Relaxed surfaces of LiB3O5 (P21)

Miller indices refer to the conventional cell with roughly a = 7.1 Å, b = 4.2 Å, c = 4.4 Å, beta = 108.3°. A slab's termination, or an adsorbate's site, needn't be the most stable one. Unless it was free, the lattice is the bulk crystal's, which may come from another functional.

A (101) slab (24 B, 8 Li and 40 O atoms), relaxed in r2SCAN:
72
Lattice="4.295 0 0 0 9.3991 0 0 0 26.6561" pbc="T T F"
O 2.544 6.3 7.222
Li 0.033 8.52 7.391
O 0.814 4.683 7.585
B 2.113 5.078 7.665
O 2.502 8.62 7.809
B 2.132 7.265 8.169
O 2.894 1.495 8.44
O 2.94 4.248 8.362
O 0.733 0.58 8.503
O 0.71 7.174 8.452
B 4.23 1.663 8.643
B 2.144 0.298 8.663
B 0.025 4.296 8.677
O 0.376 2.872 9.148
Li 2.201 2.956 9.38
O 2.862 7.009 9.538
B 0.091 6.727 9.613
O 0.262 5.234 9.935
O 2.415 9.258 10.254
B 2.238 7.789 10.619
O 0.706 7.508 10.744
Li 0.007 2.224 10.999
O 2.431 2.152 11.072
B 2.081 0.782 11.386
O 2.866 4.445 11.546
B 4.264 4.76 11.453
O 0.676 0.636 11.646
O 2.835 7.43 11.819
B 2.113 3.315 11.931
O 0.726 3.621 11.871
B 4.238 7.253 12.046
O 0.276 5.885 12.363
Li 2.173 5.875 12.589
O 2.839 0.519 12.711
B 0.084 0.229 12.842
O 0.298 8.175 13.181
O 2.446 2.785 13.475
B 2.232 1.331 13.814
O 0.691 1.041 13.945
Li 0.025 5.084 14.067
O 2.423 5.074 14.293
B 2.091 3.707 14.61
B 4.261 7.645 14.725
O 0.687 3.53 14.837
O 2.874 7.339 14.785
O 2.823 0.925 15.01
O 0.718 6.515 15.11
B 2.116 6.199 15.203
B 4.228 0.778 15.27
O 0.283 8.807 15.584
Li 2.154 8.735 15.657
O 2.853 3.451 15.912
B 0.09 3.171 16.038
O 0.268 1.701 16.402
O 2.409 5.726 16.721
B 2.238 4.233 17.044
O 0.714 3.951 17.118
Li 0.054 8.004 17.276
O 2.524 8.088 17.508
B 4.292 1.262 17.993
B 2.172 6.663 17.979
B 2.083 9.297 18.013
O 0.747 0.066 18.216
O 2.88 0.98 18.153
O 2.857 3.786 18.205
O 0.792 6.712 18.294
B 4.28 3.695 18.487
O 0.355 2.34 18.847
B 4.261 5.882 18.991
O 2.962 6.276 19.071
Li 2.18 2.439 19.266
O 0.397 4.66 19.434

A (201) slab (30 B, 10 Li and 50 O atoms), relaxed in r2SCAN with the first 36 atoms held:
90
Lattice="4.295 0 0 0 12.7235 0 0 0 26.7242" pbc="T T F"
O 2.851 9.645 11.387
O 2.862 12.309 11.649
B 4.251 9.56 11.678
O 2.45 1.967 11.828
Li 0.038 4.333 11.817
B 4.272 6.991 11.798
B 0.105 12.062 11.849
O 2.878 6.725 11.937
O 2.446 4.382 12.028
O 0.298 8.317 12.342
O 0.731 5.974 12.433
B 2.252 0.637 12.521
O 0.303 10.732 12.542
B 2.125 5.708 12.572
Li 2.186 8.366 12.553
O 0.715 0.39 12.721
B 2.104 3.14 12.692
O 0.703 3.054 12.983
O 2.851 0.553 13.771
O 2.862 3.217 14.033
B 4.251 0.468 14.062
B 0.105 2.971 14.233
O 2.45 5.599 14.212
Li 0.038 7.965 14.201
B 4.272 10.623 14.182
O 2.878 10.357 14.321
O 2.446 8.014 14.412
O 0.298 11.949 14.726
O 0.731 9.606 14.817
O 0.303 1.641 14.926
B 2.252 4.269 14.905
Li 2.186 11.998 14.937
B 2.125 9.34 14.956
O 0.715 4.022 15.105
B 2.104 6.771 15.076
O 0.703 6.686 15.367
O 0.636 11.004 6.505
Li 4.241 9.069 6.582
O 2.783 12.003 6.567
B 1.998 10.89 6.712
O 2.518 9.662 6.906
B 4.16 12.118 6.863
O 2.559 7.383 7.223
O 0.299 0.492 7.44
Li 2.164 0.785 7.637
B 2.147 8.594 7.869
O 0.792 5.974 7.981
B 2.1 6.338 7.981
O 0.748 8.633 8.171
O 2.92 5.723 8.868
B 0.01 5.899 9.156
O 2.896 8.781 9.194
Li 0.034 0.577 9.293
B 0.114 8.494 9.421
O 2.47 11.088 9.514
O 2.458 0.746 9.615
O 2.885 3.087 9.637
B 4.224 3.314 9.788
O 0.379 4.607 9.936
O 0.721 2.249 10.04
O 0.247 7.093 10.1
B 2.286 9.815 10.117
B 2.138 2.003 10.22
Li 2.195 4.756 10.193
O 0.716 9.485 10.339
B 2.109 12.19 10.3
O 0.699 12.171 10.602
O 2.85 4.152 16.154
O 2.866 6.843 16.413
B 4.269 4.12 16.461
B 0.001 1.626 16.609
B 0.13 6.466 16.62
Li 0.065 11.595 16.566
O 2.385 9.24 16.69
O 2.881 1.39 16.808
O 2.544 11.736 16.825
B 2.089 0.313 16.995
O 0.751 0.52 17.122
O 0.343 2.877 17.149
O 0.335 5.234 17.225
B 2.289 7.835 17.336
Li 2.168 3.124 17.522
O 0.774 7.51 17.585
B 2.175 10.473 17.632
O 0.795 10.672 17.937
O 2.943 7.708 18.572
B 4.259 7.982 18.639
B 4.266 10.06 18.821
O 2.959 10.399 18.807
O 0.445 8.934 19.485

A (001) slab (18 B, 6 Li and 30 O atoms), relaxed in r2SCAN with the first 18 atoms held:
54
Lattice="4.295 0 0 0 7.2487 0 0 0 25.8882" pbc="T T F"
B 2.104 2.624 11.215
Li 0.038 4.099 11.341
O 0.703 2.369 11.377
O 2.446 3.996 11.532
O 0.303 0.025 11.911
B 0.105 1.484 12.264
O 2.862 1.801 12.276
B 2.125 4.638 12.814
O 0.731 4.93 12.884
O 2.878 5.821 13.005
B 4.272 6.113 13.075
O 0.715 1.702 13.612
B 2.252 2.019 13.624
O 2.45 3.477 13.977
O 0.298 6.755 14.356
O 2.851 1.134 14.511
Li 2.186 6.652 14.548
B 4.251 0.878 14.674
Li 0.067 3.058 6.807
O 2.541 2.998 7.074
O 0.819 1.38 7.158
B 2.118 1.705 7.391
O 0.269 6.333 7.685
B 2.086 4.018 7.998
B 0.178 0.4 8.062
O 2.916 0.82 8.063
O 0.744 4.071 8.152
O 2.879 4.907 8.567
B 0.008 5.27 8.607
O 0.731 0.619 9.442
B 2.243 0.915 9.595
O 2.507 2.251 9.899
O 0.321 5.589 10.045
Li 2.203 5.406 10.289
O 2.86 7.138 10.278
B 4.266 6.948 10.47
B 2.118 3.803 15.418
O 0.712 3.613 15.61
Li 0.055 5.345 15.599
O 2.468 5.162 15.843
O 0.359 1.251 15.989
B 0.096 2.587 16.293
O 2.878 2.883 16.446
B 2.155 5.481 17.281
O 0.732 5.844 17.322
O 2.891 6.68 17.736
O 0.768 2.682 17.826
B 2.325 3.102 17.826
B 4.234 6.733 17.89
O 2.417 4.418 18.204
B 4.265 1.797 18.497
O 2.966 2.123 18.731
O 0.393 0.504 18.814
Li 2.215 0.445 19.081
